Relaxed structures from a DFT study of an O vacancy holding one H in amorphous In-Ga-Zn oxide (In:Ga:Zn = 4:2:3)

They can include metastable forms and reference structures, such as a clean host or a free molecule. Learned potentials proposed many of the starting structures, and made any amorphous part.

A periodic cell (Ga16HIn32O95Zn24, charge +1), relaxed in HSE06:
168
Lattice="12.9624 0 0 0 12.9624 0 0 0 12.9624" pbc="T T T"
In 1.109 5.619 0.28
O 2.337 10.053 0.256
Zn 4.576 4.234 0.549
Zn 1.49 11.839 0.6
Zn 2.616 1.639 0.691
Zn 4.861 11.769 0.837
O 9.605 12.368 0.755
O 9.712 5.069 0.886
Ga 9.598 1.206 1.046
In 6.247 1.687 1.048
O 12.644 12.047 0.962
O 7.596 7.554 1.099
O 12.915 4.067 1.151
O 12.459 9.057 1.231
O 3.061 12.703 1.247
In 9.74 7.277 1.257
O 4.03 7.386 1.282
In 7.431 9.613 1.318
Zn 5.882 6.697 1.406
In 11.063 10.775 1.422
O 11.243 1.757 1.531
O 6.211 3.643 1.53
Zn 3.49 9.235 1.709
O 1.051 1.784 1.809
O 5.299 10.067 1.822
Zn 11.215 4.694 1.933
O 9.525 9.385 1.868
O 1.127 6.412 2.144
O 5.585 0.058 2.187
O 8.175 1.282 2.229
O 3.729 4.505 2.419
In 12.613 0.272 2.679
O 11.179 6.756 2.662
In 3.039 6.503 2.933
Ga 0.419 3.167 2.984
In 0.055 7.992 2.984
Zn 7.326 12.608 3.026
O 2.254 8.753 3.135
O 6.126 6.029 3.207
O 7.591 10.687 3.221
O 11.105 11.897 3.249
Ga 6.295 4.21 3.257
In 3.411 12.762 3.259
O 11.805 4.015 3.666
Ga 3.507 3.342 3.834
Zn 9.136 9.551 3.857
O 1.41 12.219 3.876
O 7.899 3.759 3.983
Zn 8.565 1.923 4.065
O 1.747 3.813 4.15
In 5.749 10.195 4.103
O 12.91 1.689 4.207
O 3.659 1.523 4.302
Zn 11.264 5.794 4.36
O 12.787 9.539 4.405
Zn 1.774 10.234 4.37
O 3.94 11.135 4.412
O 5.197 3.529 4.625
Ga 6.545 7.076 4.612
O 5.172 8.277 4.627
O 8.095 8.058 4.721
H 10.448 9.318 4.703
O 7.268 0.549 4.809
O 2.91 6.373 4.982
O 12.895 6.682 5.027
In 11.505 11.162 5.128
Zn 11.511 2.614 5.18
In 5.603 1.653 5.545
In 1.181 0.519 5.601
O 9.663 2.298 5.621
In 1.272 5.208 5.626
O 9.955 5.489 5.707
In 8.178 4.208 5.93
In 3.587 8.071 5.997
O 6.431 10.888 5.986
Zn 7.992 12.041 6.027
O 6.963 6.052 6.132
O 1.876 9.247 6.222
O 9.727 11.236 6.247
O 12.277 12.822 6.154
In 9.037 7.215 6.349
In 12.902 8.364 6.261
Zn 4.2 11.432 6.388
O 12.569 3.768 6.548
O 4.865 0.315 6.938
O 2.374 12.127 6.867
O 1.933 1.862 6.989
O 6.91 2.696 6.97
O 10.777 7.991 7.108
O 12.385 10.226 7.118
Zn 10.971 4.567 7.25
O 4.315 9.652 7.305
O 1.941 4.723 7.522
O 4.37 6.784 7.555
In 8.996 1.897 7.669
Zn 6.348 10.035 7.72
Ga 0.938 3.169 7.79
O 9.145 4.007 7.764
In 10.43 10.013 7.827
O 7.995 0.041 7.888
Ga 6.298 6.461 7.875
In 1.313 10.718 7.906
Zn 3.199 0.731 7.952
Zn 11.79 12.897 7.997
O 0.259 7.576 8.249
O 8.297 6.695 8.322
O 10.788 1.504 8.504
Zn 6.045 12.95 8.485
O 6.263 8.205 8.634
O 8.37 10.196 8.567
O 5.827 4.837 8.727
In 3.611 5.164 8.698
Ga 6.449 3.095 8.782
Ga 11.481 7.278 8.842
O 11.001 5.494 8.963
In 4.152 8.515 9.061
Ga 8.849 11.94 9.118
O 0.324 12.23 9.141
O 10.67 11.641 9.182
O 5.952 11.204 9.307
O 5.544 1.64 9.388
O 0.399 2.612 9.425
Zn 8.996 5.08 9.375
O 2.214 9.614 9.496
In 8.249 8.361 9.61
O 10.382 8.658 9.612
O 8.053 2.589 9.68
O 3.144 0.332 9.852
O 3.333 3.535 9.877
O 3.132 6.836 10.011
Zn 11.468 2.235 10.081
In 1.158 7.732 10.166
In 1.199 0.858 10.36
Zn 11.977 5.148 10.663
O 12.169 7.134 10.693
O 8.628 12.718 10.783
In 12.195 11.658 10.966
Ga 8.002 1.514 11.14
O 4.331 9.063 11.149
In 4.62 1.044 11.156
Ga 2.208 3.835 11.219
O 8.489 5.199 11.209
In 6.068 10.306 11.156
In 2.918 10.784 11.175
O 0.796 4.996 11.263
O 7.205 8.492 11.305
O 12.137 0.85 11.365
Ga 11.12 8.686 11.391
O 12.851 9.557 11.35
O 11.144 3.598 11.527
O 1.335 12.043 11.608
O 4.628 11.823 11.874
O 1.579 2.248 12.022
O 10.568 10.595 11.96
O 6.539 1.04 12.086
Zn 7.442 6.676 12.063
In 3.844 7.001 12.086
Ga 9.021 11.589 12.203
Ga 9.492 4.122 12.312
O 1.652 7.538 12.297
O 9.931 7.705 12.275
O 5.628 5.976 12.54
O 8.965 2.291 12.562
O 3.02 4.95 12.569
O 7.386 10.899 12.679
In 12.556 2.296 12.936
Ga 0.798 9.067 12.935
O 4.312 2.186 12.958

A periodic cell (Ga16HIn32O95Zn24, charge +1), relaxed in r2SCAN:
168
Lattice="12.9624 0 0 0 12.9624 0 0 0 12.9624" pbc="T T T"
Ga 0.83 9.061 0.014
In 1.127 5.625 0.288
O 2.361 10.068 0.261
Zn 4.625 4.243 0.526
Zn 1.553 11.835 0.644
O 9.579 12.298 0.644
Zn 2.651 1.661 0.656
Zn 4.947 11.798 0.777
O 12.645 11.998 0.779
O 9.74 5.132 0.924
Ga 9.617 1.119 1.006
In 6.305 1.707 0.989
O 12.897 4.092 1.202
O 7.623 7.552 1.187
O 12.455 9.034 1.235
O 3.105 12.73 1.216
In 9.767 7.315 1.279
O 4.068 7.39 1.316
In 7.469 9.606 1.296
Zn 5.919 6.691 1.443
In 11.03 10.759 1.364
O 11.258 1.708 1.5
O 6.272 3.664 1.509
Zn 3.452 9.225 1.696
O 1.078 1.793 1.779
O 5.23 10.085 1.778
Zn 11.199 4.739 2.014
O 9.57 9.393 2.062
O 5.566 0.113 2.184
O 8.21 1.255 2.231
O 1.171 6.383 2.168
O 3.766 4.446 2.41
In 12.634 0.293 2.56
O 11.178 6.758 2.712
In 3.096 6.442 2.938
Ga 0.393 3.191 2.975
In 0.053 7.944 2.986
Zn 7.314 12.626 2.977
O 2.226 8.784 3.153
O 7.508 10.732 3.162
O 11.177 11.905 3.186
In 3.417 12.775 3.225
Ga 6.293 4.187 3.252
O 6.132 6.018 3.258
O 11.779 4.03 3.722
Ga 3.472 3.288 3.821
Zn 9.112 9.771 3.941
In 5.64 10.185 3.922
O 1.372 12.184 3.866
O 7.891 3.728 4.001
Zn 8.588 1.908 4.053
O 1.732 3.824 4.128
O 12.901 1.695 4.152
Zn 1.66 10.237 4.33
O 3.461 1.485 4.394
Zn 11.221 5.824 4.439
O 12.607 9.493 4.379
O 3.986 11.226 4.471
O 5.183 3.42 4.573
Ga 6.618 7.136 4.603
O 5.182 8.286 4.59
O 7.27 0.479 4.82
O 8.134 8.215 4.773
O 2.938 6.333 4.991
O 12.922 6.688 4.975
In 11.705 11.309 5.104
Zn 11.506 2.562 5.204
O 9.653 10.824 5.54
In 1.227 0.646 5.555
In 5.595 1.597 5.552
O 9.662 2.209 5.62
In 1.248 5.197 5.617
O 9.869 5.568 5.734
H 7.426 9.735 5.703
In 8.149 4.265 5.939
In 3.557 8.074 5.945
O 6.845 10.503 5.903
Zn 8.151 12.08 5.945
O 12.265 0.035 6.183
O 6.968 6.133 6.16
O 1.847 9.318 6.156
In 12.917 8.356 6.263
Zn 3.86 11.408 6.422
O 12.552 3.768 6.537
In 8.99 7.318 6.538
O 4.814 0.188 6.862
O 1.991 1.967 6.99
O 6.892 2.682 6.953
O 12.269 10.27 7.016
O 2.182 12.196 6.953
O 10.976 7.789 7.053
Zn 10.957 4.614 7.229
O 4.295 9.678 7.188
O 1.876 4.807 7.558
O 4.377 6.87 7.576
In 10.212 9.841 7.566
In 8.947 1.888 7.666
Zn 6.183 10.041 7.676
Ga 0.92 3.217 7.809
O 9.158 3.999 7.751
O 7.947 12.882 7.818
Ga 6.312 6.517 7.935
Zn 3.213 0.8 7.953
In 1.119 10.752 8.002
Zn 11.745 12.909 8.037
O 0.341 7.692 8.311
Zn 5.986 12.911 8.437
O 8.224 6.636 8.495
O 10.713 1.491 8.565
O 6.298 8.322 8.635
O 10.429 11.585 8.618
O 5.774 4.854 8.699
In 3.588 5.212 8.69
Ga 6.388 3.113 8.756
Ga 11.547 7.278 8.851
O 11.03 5.485 8.976
In 4.136 8.572 9.056
O 5.728 11.168 9.176
Ga 8.824 12.041 9.247
O 5.459 1.627 9.26
O 0.156 12.201 9.295
O 0.341 2.62 9.412
Zn 8.996 5.028 9.404
O 2.243 9.683 9.472
O 10.413 8.671 9.563
O 7.991 2.645 9.653
In 8.282 8.434 9.732
O 3.13 0.315 9.814
O 3.319 3.531 9.836
O 3.154 6.863 10.04
Zn 11.416 2.245 10.107
In 1.183 7.79 10.231
O 8.243 10.586 10.247
In 1.197 0.901 10.338
Zn 11.988 5.148 10.661
O 12.168 7.145 10.735
O 8.988 0.053 10.822
In 4.633 1.057 11.112
In 6.18 10.309 11.085
In 2.997 10.847 11.142
Ga 8.079 1.626 11.16
Ga 2.253 3.864 11.223
O 4.353 9.111 11.15
O 0.796 4.983 11.279
O 8.514 5.159 11.251
In 12.341 11.732 11.345
O 12.168 0.919 11.406
O 7.065 8.323 11.359
Ga 11.147 8.739 11.36
O 12.943 9.565 11.372
O 11.156 3.608 11.562
O 1.474 12.15 11.662
O 4.709 11.882 11.825
O 6.579 1.06 12.005
O 1.618 2.28 12.01
O 10.639 10.6 11.956
Ga 8.962 11.506 12.006
Zn 7.426 6.579 12.055
In 3.905 7.037 12.096
O 1.699 7.537 12.346
O 9.884 7.882 12.307
Ga 9.525 4.143 12.385
O 3.048 4.963 12.573
O 5.636 5.912 12.604
O 8.938 2.358 12.66
O 7.315 10.982 12.767
O 4.351 2.21 12.927
In 12.577 2.373 12.924

A periodic cell (Ga16HIn32O95Zn24, charge +1), relaxed in HSE06:
168
Lattice="12.9624 0 0 0 12.9624 0 0 0 12.9624" pbc="T T T"
Ga 0.833 9.04 0.025
In 1.138 5.612 0.296
O 2.366 10.05 0.251
Zn 4.617 4.244 0.54
Zn 2.646 1.634 0.65
Zn 1.561 11.816 0.638
O 9.58 12.291 0.635
Zn 4.944 11.795 0.773
O 12.654 11.992 0.781
O 9.748 5.126 0.939
Ga 9.613 1.113 0.996
In 6.301 1.713 0.985
O 12.918 4.08 1.218
O 7.622 7.6 1.179
O 3.098 12.714 1.247
In 9.746 7.311 1.303
O 4.064 7.388 1.307
O 12.484 9.059 1.266
In 7.488 9.639 1.307
Zn 5.929 6.717 1.433
In 11.036 10.758 1.362
O 11.262 1.692 1.477
O 6.241 3.646 1.547
Zn 3.462 9.224 1.692
O 1.076 1.779 1.794
O 5.236 10.086 1.788
Zn 11.231 4.76 2.012
O 5.582 0.115 2.142
O 1.159 6.411 2.15
O 9.573 9.409 2.066
O 8.223 1.26 2.229
O 3.754 4.491 2.414
In 12.623 0.3 2.551
O 11.166 6.767 2.725
In 3.072 6.472 2.924
Ga 0.403 3.172 2.99
In 0.037 7.946 2.995
Zn 7.298 12.646 2.98
O 2.227 8.789 3.143
O 6.188 6.04 3.24
O 7.492 10.742 3.163
O 11.223 11.883 3.182
In 3.41 12.783 3.245
Ga 6.31 4.213 3.272
O 11.797 4.035 3.725
Ga 3.507 3.33 3.823
Zn 9.09 9.769 3.945
In 5.64 10.181 3.922
O 1.397 12.189 3.901
O 7.894 3.738 4.032
Zn 8.579 1.919 4.063
O 1.748 3.802 4.136
O 12.887 1.675 4.161
O 3.606 1.519 4.322
Zn 1.643 10.218 4.34
O 12.607 9.479 4.396
Zn 11.218 5.827 4.454
O 4.026 11.254 4.474
O 5.194 3.5 4.613
Ga 6.625 7.143 4.607
O 5.19 8.294 4.604
O 7.249 0.498 4.817
O 8.136 8.21 4.778
O 2.929 6.352 4.967
O 12.932 6.68 4.981
In 11.681 11.277 5.108
Zn 11.498 2.591 5.197
In 5.585 1.628 5.538
O 9.643 10.844 5.513
In 1.156 0.591 5.587
O 9.669 2.187 5.626
In 1.261 5.194 5.597
O 9.845 5.595 5.739
H 7.433 9.746 5.717
In 3.558 8.07 5.946
O 6.845 10.507 5.9
Zn 8.139 12.094 5.947
In 8.135 4.292 5.959
O 6.953 6.137 6.158
O 1.847 9.289 6.151
O 12.231 12.944 6.197
In 12.92 8.341 6.278
Zn 3.847 11.415 6.421
O 12.536 3.781 6.542
In 8.991 7.351 6.564
O 4.796 0.221 6.854
O 1.953 1.936 6.95
O 6.888 2.693 6.952
O 12.258 10.239 7.026
O 2.158 12.168 6.975
O 11.009 7.741 7.06
Zn 10.95 4.657 7.232
O 4.276 9.677 7.192
O 1.89 4.775 7.519
O 4.348 6.867 7.574
In 10.172 9.81 7.552
In 8.949 1.903 7.659
O 9.161 3.998 7.742
Zn 6.171 10.03 7.667
Ga 0.911 3.203 7.783
O 7.946 12.904 7.814
Zn 3.193 0.803 7.94
Ga 6.295 6.504 7.926
In 1.089 10.741 8.025
Zn 11.716 12.886 8.057
O 0.363 7.696 8.323
Zn 5.979 12.921 8.418
O 8.195 6.614 8.487
O 10.669 1.453 8.605
O 6.266 8.303 8.608
O 10.393 11.558 8.569
O 5.746 4.847 8.684
In 3.566 5.222 8.682
Ga 6.381 3.113 8.753
Ga 11.565 7.28 8.857
O 11.031 5.49 8.993
In 4.13 8.568 9.048
O 5.749 11.17 9.168
Ga 8.825 12.059 9.237
O 5.475 1.626 9.282
O 0.138 12.183 9.317
O 0.343 2.583 9.38
Zn 8.999 5.036 9.405
O 2.244 9.691 9.482
In 8.288 8.468 9.63
O 10.428 8.652 9.582
O 7.981 2.658 9.652
O 3.122 0.377 9.813
O 3.292 3.567 9.828
O 3.147 6.873 10.04
Zn 11.431 2.227 10.113
In 1.189 7.811 10.234
O 8.251 10.603 10.233
In 1.193 0.891 10.347
Zn 11.983 5.157 10.681
O 12.201 7.145 10.73
O 8.971 0.057 10.818
In 4.641 1.043 11.114
O 4.373 9.101 11.133
In 6.203 10.292 11.06
Ga 8.073 1.635 11.153
Ga 2.25 3.855 11.233
In 3.01 10.813 11.164
O 0.775 4.939 11.327
O 8.524 5.152 11.26
O 7.12 8.321 11.278
O 12.192 0.911 11.42
Ga 11.157 8.733 11.361
O 12.95 9.558 11.394
In 12.362 11.727 11.372
O 11.154 3.602 11.573
O 1.497 12.13 11.654
O 4.709 11.869 11.814
O 10.653 10.61 11.946
O 6.577 1.081 12.009
O 1.611 2.272 12.016
Zn 7.408 6.583 11.995
Ga 8.972 11.503 11.988
In 3.894 7.023 12.092
O 1.702 7.526 12.343
Ga 9.526 4.143 12.399
O 9.968 7.862 12.362
O 3.047 4.964 12.571
O 5.631 5.933 12.597
O 8.938 2.356 12.654
O 7.33 10.951 12.741
O 4.344 2.2 12.916
In 12.579 2.383 12.923

A periodic cell (Ga16HIn32O95Zn24, charge +1), relaxed in r2SCAN:
168
Lattice="12.9624 0 0 0 12.9624 0 0 0 12.9624" pbc="T T T"
Ga 0.915 9.054 0.066
In 1.141 5.599 0.302
O 2.422 10.088 0.268
Zn 4.555 4.18 0.601
Zn 1.57 11.841 0.647
O 9.59 12.27 0.566
Zn 2.641 1.639 0.66
Zn 4.982 11.812 0.692
O 9.743 5.136 0.842
O 12.67 12.006 0.78
Ga 9.631 1.081 0.959
In 6.307 1.731 0.98
O 12.893 4.075 1.188
In 9.668 7.314 1.19
O 12.47 9.018 1.201
O 3.122 12.726 1.204
O 4.104 7.432 1.319
In 7.356 9.636 1.288
In 11.047 10.764 1.343
O 7.596 7.617 1.43
O 11.266 1.66 1.49
Zn 5.946 6.699 1.469
O 6.217 3.655 1.592
Zn 3.504 9.273 1.745
O 1.072 1.785 1.805
O 5.228 10.154 1.825
O 9.567 9.4 1.911
Zn 11.215 4.795 1.959
O 5.579 0.108 2.109
O 8.24 1.285 2.179
O 1.173 6.389 2.166
O 3.718 4.504 2.427
In 12.633 0.276 2.595
O 11.138 6.779 2.623
Zn 7.312 12.675 2.936
Ga 0.37 3.185 2.985
In 3.098 6.515 2.952
In 0.035 7.941 2.975
O 2.199 8.797 3.115
O 7.509 10.789 3.098
O 11.203 11.848 3.189
In 3.436 12.775 3.216
Ga 6.217 4.255 3.31
O 6.03 6.075 3.325
O 11.758 4.062 3.68
Ga 3.449 3.341 3.827
Zn 8.998 9.66 3.761
O 1.362 12.205 3.863
Zn 8.566 2.013 3.993
O 7.84 3.817 4.009
O 1.701 3.813 4.145
In 5.709 10.266 4.054
O 12.844 1.695 4.189
O 3.605 1.53 4.291
Zn 11.177 5.872 4.382
O 12.611 9.453 4.418
Zn 1.735 10.243 4.353
O 3.883 11.165 4.44
Ga 6.666 7.184 4.629
O 8.264 8.105 4.648
O 7.177 0.672 4.694
O 5.097 3.608 4.678
O 5.232 8.343 4.666
O 12.915 6.68 4.917
O 2.918 6.408 5.005
In 11.663 11.2 5.114
Zn 11.471 2.675 5.181
O 9.469 10.952 5.266
In 5.55 1.74 5.531
In 1.107 0.567 5.592
O 9.647 2.277 5.569
In 1.262 5.221 5.614
O 9.845 5.636 5.697
In 8.141 4.342 5.945
O 6.593 10.824 5.895
Zn 7.851 12.25 5.892
In 3.611 8.108 6
H 9.181 10.309 5.954
O 1.855 9.3 6.184
O 12.199 12.839 6.224
O 7.05 6.267 6.26
In 12.947 8.289 6.29
Zn 3.963 11.459 6.397
O 12.561 3.854 6.525
In 9.061 7.449 6.558
O 4.768 0.303 6.834
O 1.902 1.935 6.943
O 6.872 2.797 6.939
O 2.198 12.162 6.935
O 11.134 7.506 7.124
O 12.236 10.167 7.089
Zn 10.976 4.773 7.177
O 4.312 9.754 7.289
O 1.956 4.769 7.534
Zn 6.312 9.956 7.538
In 9.032 1.915 7.637
O 4.422 6.884 7.606
O 7.963 0.086 7.692
O 9.209 4.033 7.709
Ga 0.906 3.234 7.783
In 10.275 9.685 7.819
Zn 3.157 0.815 7.905
Ga 6.415 6.622 8.048
In 1.145 10.719 7.994
Zn 11.601 12.791 8.085
Zn 6.032 0.107 8.299
O 0.48 7.617 8.362
O 10.838 1.55 8.483
O 10.133 11.58 8.536
O 8.324 6.732 8.638
In 3.652 5.208 8.697
O 6.309 8.411 8.716
Ga 6.455 3.17 8.757
O 5.874 4.94 8.809
Ga 11.701 7.165 8.903
O 11.1 5.402 9.05
In 4.157 8.55 9.062
O 6.477 11.336 9.079
Ga 8.423 11.823 9.165
O 5.497 1.696 9.255
O 0.101 12.138 9.291
O 0.409 2.655 9.424
Zn 9.065 5 9.354
O 2.274 9.683 9.495
O 8.063 2.627 9.615
O 10.615 8.606 9.609
O 3.139 0.343 9.765
O 3.404 3.543 9.871
Zn 11.466 2.249 10.073
O 3.234 6.846 10.091
In 1.198 0.886 10.306
In 1.268 7.773 10.283
In 8.607 8.144 10.276
O 8.422 10.275 10.388
Zn 12.063 5.082 10.701
O 8.787 12.849 10.713
O 12.264 7.1 10.83
In 6.289 10.163 10.987
In 4.639 1.098 11.076
Ga 8.085 1.546 11.089
O 4.415 9.154 11.122
Ga 2.288 3.838 11.227
O 8.536 5.053 11.191
In 3.029 10.847 11.162
O 0.871 4.999 11.265
O 12.178 0.901 11.381
Ga 11.319 8.725 11.413
O 0.099 9.553 11.399
In 12.389 11.725 11.373
O 6.946 8.046 11.46
O 11.206 3.564 11.574
O 4.765 11.893 11.72
O 1.51 12.165 11.653
Zn 7.157 6.173 11.822
Ga 8.996 11.413 11.95
O 6.562 1.161 11.985
O 1.621 2.258 12.004
O 10.733 10.556 11.975
In 3.91 7.004 12.147
O 9.859 7.882 12.148
Ga 9.56 4.067 12.352
O 1.765 7.528 12.39
O 8.996 2.282 12.571
O 3.038 4.935 12.602
O 5.56 5.788 12.706
O 7.298 10.934 12.697
O 4.329 2.204 12.928
In 12.594 2.326 12.933

A periodic cell (Ga16HIn32O95Zn24, charge +1), relaxed in HSE06:
168
Lattice="12.9624 0 0 0 12.9624 0 0 0 12.9624" pbc="T T T"
Ga 0.935 9.047 0.082
In 1.134 5.586 0.316
O 2.44 10.084 0.255
O 9.591 12.253 0.54
Zn 4.553 4.168 0.631
Zn 1.577 11.825 0.637
Zn 2.631 1.619 0.662
Zn 4.944 11.827 0.704
O 9.74 5.145 0.827
O 12.675 11.999 0.785
Ga 9.625 1.063 0.945
In 6.306 1.736 0.976
O 12.897 4.063 1.194
In 9.649 7.322 1.175
O 12.491 9.04 1.214
O 4.104 7.427 1.323
In 7.349 9.675 1.293
In 11.049 10.766 1.333
O 3.094 12.726 1.258
O 7.593 7.662 1.385
O 11.264 1.629 1.474
Zn 5.961 6.712 1.477
O 6.199 3.634 1.632
Zn 3.518 9.273 1.739
O 1.052 1.773 1.818
O 5.234 10.165 1.833
Zn 11.223 4.808 1.936
O 9.569 9.412 1.897
O 5.585 0.123 2.08
O 8.251 1.28 2.172
O 1.164 6.412 2.15
O 3.733 4.546 2.458
In 12.62 0.273 2.6
O 11.133 6.79 2.59
In 3.072 6.537 2.946
Zn 7.286 12.695 2.941
Ga 0.357 3.164 2.996
In 0.021 7.945 2.972
O 2.19 8.807 3.099
O 7.495 10.8 3.096
O 11.235 11.815 3.187
Ga 6.21 4.268 3.336
O 6.105 6.09 3.328
In 3.407 12.784 3.254
O 11.751 4.057 3.663
Zn 8.984 9.663 3.746
Ga 3.458 3.365 3.839
O 1.359 12.202 3.899
Zn 8.563 2.009 4.001
O 7.811 3.79 4.05
O 1.699 3.802 4.137
In 5.714 10.268 4.07
O 3.677 1.557 4.245
O 12.818 1.677 4.205
Zn 11.179 5.873 4.353
O 12.596 9.419 4.444
Zn 1.712 10.217 4.367
O 3.908 11.184 4.445
O 7.157 0.681 4.699
O 5.085 3.645 4.713
Ga 6.676 7.202 4.652
O 8.256 8.137 4.67
O 5.234 8.351 4.682
O 12.93 6.668 4.891
O 2.906 6.423 4.991
In 11.642 11.152 5.11
Zn 11.462 2.72 5.192
O 9.471 10.943 5.257
In 5.556 1.769 5.535
In 1.041 0.53 5.618
O 9.66 2.234 5.571
In 1.27 5.213 5.598
O 9.781 5.671 5.604
H 9.161 10.301 5.92
O 6.626 10.819 5.889
Zn 7.846 12.277 5.909
In 8.128 4.374 5.955
In 3.609 8.103 6.004
O 1.841 9.264 6.184
O 12.184 12.745 6.247
O 7.053 6.293 6.28
In 12.947 8.233 6.31
Zn 3.93 11.474 6.4
O 12.545 3.9 6.527
In 9.108 7.464 6.557
O 4.752 0.331 6.831
O 1.847 1.917 6.92
O 6.867 2.83 6.945
O 2.164 12.144 6.956
O 11.221 7.223 7.122
O 12.224 10.079 7.117
Zn 10.999 4.961 7.153
O 4.29 9.762 7.282
O 1.972 4.75 7.505
Zn 6.28 9.977 7.53
In 9.049 1.953 7.628
O 4.389 6.898 7.618
O 7.948 0.136 7.694
O 9.253 4.066 7.667
Ga 0.888 3.243 7.764
In 10.264 9.658 7.825
Zn 3.128 0.825 7.887
In 1.115 10.7 8.008
Ga 6.431 6.635 8.062
Zn 11.567 12.768 8.109
Zn 6.024 0.139 8.296
O 0.51 7.624 8.395
O 10.063 11.559 8.431
O 10.798 1.508 8.53
O 8.337 6.741 8.645
In 3.637 5.236 8.698
O 6.286 8.419 8.685
Ga 6.453 3.188 8.76
O 5.869 4.961 8.814
Ga 11.748 7.13 8.937
O 11.108 5.382 9.123
In 4.151 8.563 9.054
O 6.486 11.348 9.072
Ga 8.402 11.839 9.143
O 5.508 1.717 9.28
Zn 9.09 4.994 9.342
O 0.077 12.112 9.305
O 0.414 2.639 9.403
O 2.275 9.703 9.502
O 8.07 2.644 9.6
O 10.663 8.585 9.594
O 3.126 0.41 9.758
O 3.399 3.602 9.883
Zn 11.487 2.25 10.077
O 3.243 6.873 10.119
In 1.192 0.886 10.312
In 1.288 7.816 10.303
In 8.676 8.11 10.291
O 8.456 10.246 10.337
O 8.764 12.838 10.698
Zn 12.065 5.083 10.757
O 12.306 7.11 10.855
In 6.349 10.089 10.929
In 4.642 1.106 11.084
Ga 8.086 1.552 11.069
O 4.453 9.217 11.068
Ga 2.288 3.829 11.247
O 8.537 5.03 11.183
In 3.06 10.862 11.16
O 0.87 4.976 11.307
O 12.203 0.895 11.389
O 6.972 7.991 11.378
Ga 11.353 8.731 11.408
O 0.122 9.556 11.421
In 12.415 11.728 11.392
O 11.211 3.549 11.603
O 1.527 12.16 11.644
O 4.73 11.962 11.743
Zn 7.116 6.122 11.765
O 10.754 10.562 11.944
Ga 9.009 11.396 11.917
O 6.565 1.219 11.979
O 1.612 2.253 12.012
O 9.9 7.885 12.143
In 3.881 6.94 12.173
Ga 9.556 4.057 12.352
O 1.772 7.52 12.404
O 9.01 2.267 12.554
O 3.027 4.922 12.632
O 7.322 10.873 12.635
O 5.553 5.783 12.721
O 4.319 2.205 12.932
In 12.591 2.319 12.942
